Relaxed structures: Pm-3m ScF3(100) on F-43m AlP(100)

2 cells of ScF3(100) on 2 of AlP(100), with [01-1] along [001]; the film is strained by −4.2% and −4.2% in the plane and +0.4% along its normal. The learned potential PET-MAD placed the film on the substrate, for up to three pairs of terminations. DFT then relaxed up to 6 Å on each side of the interface, with the rest of the substrate held and the rest of the film rigid, and the same atoms of each slab alone.

The interface (14 Al, 30 F, 14 P and 10 Sc atoms), relaxed in r2SCAN+rVV10:
68
Lattice="3.8633 3.8633 0 -3.8633 3.8633 0 0 0 53.76" pbc="T T F"
P -1.93 3.85 7.06
Al -3.37 3.862 8.752
Al -0.495 3.865 8.756
P 0.002 1.931 10.024
P -0.004 5.797 10.027
Al 1.932 1.963 11.407
Al 1.933 5.763 11.403
P -1.931 3.861 12.744
P 1.931 3.864 12.783
Al 0 0 14.124
Al 0 3.863 14.124
P 0 1.932 15.49
P 0 5.795 15.49
Al -1.932 1.932 16.856
Al 1.932 1.932 16.856
P -1.932 3.863 18.222
P 1.932 3.863 18.222
Al 0 0 19.588
Al 0 3.863 19.588
P 0 1.932 20.942
P 0 5.797 20.97
Al -1.913 1.935 22.326
Al 1.913 1.935 22.326
P -1.928 3.867 23.691
P 1.927 3.868 23.691
Al 0 3.917 25.049
Al 0 7.687 25.034
F 0.001 5.815 25.506
P 0 1.93 26.412
F -0.001 5.308 28.175
F -2.327 3.674 28.276
F 2.325 3.674 28.277
Sc -2.048 5.637 28.514
Sc 2.047 5.637 28.514
F -0.001 2.215 29.351
F -1.692 5.339 30.459
F 1.689 5.339 30.459
F -0.001 1.478 32.483
F -1.933 3.409 32.483
F 1.93 3.409 32.483
Sc -1.933 5.341 32.483
F -0.001 5.341 32.483
Sc 1.93 5.341 32.483
F -1.933 5.341 34.508
F 1.93 5.341 34.508
F -0.001 1.478 36.532
F -1.933 3.409 36.532
F 1.93 3.409 36.532
Sc -1.933 5.341 36.532
F -0.001 5.341 36.532
Sc 1.93 5.341 36.532
F -1.933 5.341 38.557
F 1.93 5.341 38.557
F -0.001 1.478 40.582
F -1.933 3.409 40.582
F 1.93 3.409 40.582
Sc -1.933 5.341 40.582
F -0.001 5.341 40.582
Sc 1.93 5.341 40.582
F -1.981 5.319 42.624
F 2.004 5.392 42.581
Sc 1.938 5.312 44.496
F 0.043 4.812 44.595
F 2.385 3.416 44.682
F -2.416 3.318 44.818
Sc -1.92 5.299 44.841
F -0.049 1.886 44.871
F -1.75 5.357 46.661

The strained slab of Pm-3m ScF3(100) alone (30 F and 10 Sc atoms), relaxed in r2SCAN+rVV10:
40
Lattice="3.8633 3.8633 0 -3.8633 3.8633 0 0 0 33.6" pbc="T T F"
F 1.693 1.763 6.724
F 0.098 4.929 8.412
F -2.306 3.415 8.459
Sc -1.891 5.41 8.527
F 2.52 3.507 8.713
Sc 1.975 5.39 8.807
F 0.013 2.018 8.874
F -1.847 5.309 10.685
F 1.781 5.398 10.719
F -0.001 1.476 12.728
F -1.933 3.408 12.728
F 1.93 3.408 12.728
Sc -1.933 5.34 12.728
F -0.001 5.34 12.728
Sc 1.93 5.34 12.728
F -1.933 5.34 14.753
F 1.93 5.34 14.753
F -0.001 1.476 16.777
F -1.933 3.408 16.777
F 1.93 3.408 16.777
Sc -1.933 5.34 16.777
F -0.001 5.34 16.777
Sc 1.93 5.34 16.777
F -1.933 5.34 18.802
F 1.93 5.34 18.802
F -0.001 1.476 20.827
F -1.933 3.408 20.827
F 1.93 3.408 20.827
Sc -1.933 5.34 20.827
F -0.001 5.34 20.827
Sc 1.93 5.34 20.827
F 2.004 5.391 22.826
F -1.981 5.318 22.869
Sc 1.938 5.31 24.741
F 0.043 4.811 24.84
F 2.385 3.415 24.927
F -0.049 1.885 25.116
F -2.417 3.317 25.063
Sc -1.92 5.298 25.086
F -1.751 5.356 26.906

The interface (14 Al, 30 F, 14 P and 10 Sc atoms), relaxed in r2SCAN+rVV10:
68
Lattice="3.8633 3.8633 0 -3.8633 3.8633 0 0 0 51.2" pbc="T T F"
P -1.929 3.616 6.634
P 1.932 4.116 6.635
Al -1.928 5.798 6.662
Al -3.862 3.863 8.043
Al 0 3.86 8.045
P 0.017 1.929 9.435
P -0.017 5.794 9.433
Al -1.929 5.796 10.81
Al 1.932 5.794 10.785
P -1.932 3.863 12.162
P 1.932 3.863 12.162
Al 0 0 13.528
Al 0 3.863 13.528
P 0 1.932 14.894
P 0 5.795 14.894
Al -1.932 1.932 16.26
Al 1.932 1.932 16.26
P -1.932 3.863 17.626
P 1.932 3.863 17.626
Al 0 0.01 19.009
Al 0 3.853 18.988
P 0 5.779 20.347
P 0 1.951 20.388
Al -1.899 5.786 21.754
Al 1.9 5.786 21.754
P -2.186 3.869 23.151
P 2.188 3.869 23.151
Al 0.001 3.586 23.458
F 0.002 2.846 25.057
F -1.578 5.518 25.983
F 1.585 5.518 25.984
F 0.004 0.068 26.164
Sc -1.846 3.567 26.288
Sc 1.854 3.567 26.288
F 0.004 3.712 27.201
F -2.24 3.424 28.227
F 2.249 3.424 28.227
Sc -1.926 3.434 30.248
F 0.005 3.434 30.248
Sc 1.937 3.434 30.248
F -1.927 5.366 30.248
F 1.937 5.366 30.248
F 0.005 7.298 30.248
F -1.926 3.434 32.273
F 1.937 3.434 32.273
Sc -1.926 3.434 34.298
F 0.005 3.434 34.298
Sc 1.937 3.434 34.298
F -1.927 5.366 34.298
F 1.937 5.366 34.298
F 0.005 7.298 34.298
F -1.926 3.434 36.323
F 1.937 3.434 36.323
Sc -1.926 3.434 38.347
F 0.005 3.434 38.347
Sc 1.937 3.434 38.347
F -1.927 5.366 38.347
F 1.937 5.366 38.347
F 0.005 7.298 38.347
F -1.853 3.485 40.347
F 1.889 3.412 40.39
Sc -1.919 3.405 42.261
F -1.471 1.509 42.447
F 0.049 6.769 42.36
Sc 1.95 3.392 42.606
F -0.042 3.843 42.637
F -2.41 5.275 42.583
F 2.12 3.45 44.426
